Relaxed surfaces of Al3AsTe3 (Cm)

Miller indices refer to the conventional cell with roughly a = 13.7 Å, b = 4.1 Å, c = 7.2 Å, beta = 99.3°. A slab's termination, or an adsorbate's site, needn't be the most stable one. Unless it was free, the lattice is the bulk crystal's, which may come from another functional.

A (001) slab (12 Al, 4 As and 12 Te atoms), relaxed in r2SCAN+rVV10 with the first 10 atoms held:
28
Lattice="7.047 0 0 2.3256 7.7553 0 0 0 28.2694" pbc="T T F"
Te 5.766 2.497 12.676
Te 6.929 6.375 12.676
Al 5.959 0.326 14.135
Al 7.121 4.204 14.135
Te 2.561 3.458 14.274
Te 3.723 7.336 14.274
Al 2.43 1.385 15.893
Al 3.593 5.262 15.893
As 4.77 0.683 16.236
As 5.933 4.56 16.236
Te 3.744 3.11 6.6
Te 4.768 6.996 6.909
Al 3.808 1.143 8.183
Al 4.856 4.666 8.3
As 7.142 4.182 8.824
Al 3.485 7.392 9.133
As 5.877 0.348 9.263
Al 7.031 2.285 10.275
Al 8.039 5.858 10.279
Te 2.491 1.398 10.576
Te 3.553 5.22 10.621
Al 5.997 2.403 17.558
Al 7.034 6.403 17.574
Te 1.245 1.422 18.133
Te 2.288 5.136 18.099
Al 4.609 5.042 19.367
Te 4.966 2.656 19.943
Te 6.142 6.913 19.944

A (010) slab (18 Al, 6 As and 18 Te atoms), relaxed in r2SCAN+rVV10 with the first 14 atoms held:
42
Lattice="7.0964 0 0 2.164 13.3255 0 0 0 24.3806" pbc="T T F"
Al 7.091 0 11.178
As 2.267 0.887 11.178
Al 2.32 3.354 11.178
Te 4.717 4.105 11.178
Al 4.414 6.614 11.178
Te 6.862 7.693 11.178
Te 1.88 10.741 11.178
Te 5.78 1.031 13.202
Te 0.798 4.078 13.202
Al 8.173 6.662 13.202
As 3.349 7.55 13.202
Al 3.402 10.017 13.202
Te 5.799 10.768 13.202
Al 5.496 13.276 13.202
Te 4.154 4.39 6.096
Te 6.919 7.423 6.848
Te 2.036 10.703 6.828
As 2.483 0.751 6.93
Al 2.468 3.077 7.443
Al 4.69 6.417 7.525
Al 2.564 13.062 7.502
Al 8.097 6.735 9.024
Al 3.345 10.05 8.985
Te 5.789 10.73 9.014
Te 5.812 1.011 9.074
Te 0.794 4.102 9.123
Al 5.493 13.255 9.105
As 3.304 7.546 9.166
As 2.222 0.883 15.214
Al 4.411 6.592 15.276
Te 6.894 7.673 15.306
Te 1.876 10.765 15.257
Al 7.015 0.072 15.357
Al 2.263 3.388 15.396
Te 4.707 4.068 15.367
Al 1.482 6.399 16.879
Al 3.55 9.739 16.937
Al 5.772 13.08 16.856
Te 5.837 0.76 17.532
As 3.565 7.414 17.451
Te 0.954 4.04 17.553
Te 5.236 11.053 18.285

A (001) slab (18 Al, 6 As and 18 Te atoms), relaxed in r2SCAN+rVV10 with the first 18 atoms held:
42
Lattice="7.047 0 0 2.3256 7.7553 0 0 0 35.274" pbc="T T F"
Al 5.959 0.326 14.135
Al 7.121 4.204 14.135
Te 2.561 3.458 14.274
Te 3.723 7.336 14.274
Al 2.43 1.385 15.893
Al 3.593 5.262 15.893
As 4.77 0.683 16.236
As 5.933 4.56 16.236
Al 6.074 2.405 17.438
Al 7.236 6.283 17.438
Te 1.352 1.708 18.138
Te 2.515 5.585 18.138
Te 4.677 2.824 19.681
Te 5.84 6.702 19.681
Al 4.869 0.653 21.139
Al 6.032 4.531 21.139
Te 1.471 3.785 21.279
Te 2.634 7.663 21.279
Te 3.8 3.092 6.583
Te 4.821 6.976 6.891
Al 3.863 1.123 8.163
Al 4.905 4.648 8.287
As 7.195 4.177 8.809
Al 3.542 7.371 9.117
As 5.935 0.332 9.244
Al 7.101 2.268 10.244
Al 8.09 5.849 10.27
Te 2.554 1.377 10.554
Te 3.6 5.202 10.612
Te 5.846 2.49 12.635
Te 6.951 6.352 12.666
Al 2.589 5.567 22.871
Al 1.32 1.702 22.978
As 3.71 1.123 23.23
As 4.936 4.959 23.326
Al 4.948 2.791 24.616
Al 6.057 6.849 24.593
Te 8.308 5.495 25.089
Te 7.211 1.766 25.227
Al 3.583 5.456 26.351
Te 3.88 3.067 26.975
Te 5.144 7.298 26.966
